Relaxed structures from a DFT study of the gas-phase protolysis RhCl3 + CH3OH → Rh(CH3O)Cl2 + HCl

They can include metastable forms and fragments. Learned potentials proposed many of the starting structures.

A free molecule (1 C, 2 Cl, 3 H, 1 O and 1 Rh atoms, singlet), relaxed in ωB97X-D3(BJ):
8
pbc="F F F"
Rh 1.463 -0.434 0.533
C -1.064 -0.12 -0.628
H -1.761 -0.655 -1.293
H -0.785 0.843 -1.084
H -1.543 0.05 0.349
O 0.083 -0.948 -0.48
Cl 1.087 -0.118 2.657
Cl 2.519 1.38 -0.054

A free molecule (1 C, 2 Cl, 3 H, 1 O and 1 Rh atoms, triplet), relaxed in ωB97X-D3(BJ):
8
pbc="F F F"
Rh -0.032 1.416 0.787
C -0.375 -1.222 -0.493
H 0.675 -1.529 -0.357
H -0.506 -0.82 -1.511
H -1.041 -2.088 -0.35
O -0.715 -0.244 0.469
Cl 2.047 0.903 0.272
Cl -0.052 3.585 1.183

The reactants' complex (1 C, 3 Cl, 4 H, 1 O and 1 Rh atoms, singlet), relaxed in ωB97X-D3(BJ):
10
pbc="F F F"
Rh 1.08 -0.291 -1.16
Cl 2.548 -0.109 -2.786
Cl -0.462 -1.45 -2.208
Cl 0.286 1.743 -1.32
C -0.549 0.306 1.5
H 0.347 0.839 1.841
H -1.231 1.017 1.014
H -1.035 -0.187 2.355
O -0.109 -0.703 0.57
H -0.876 -1.165 0.194
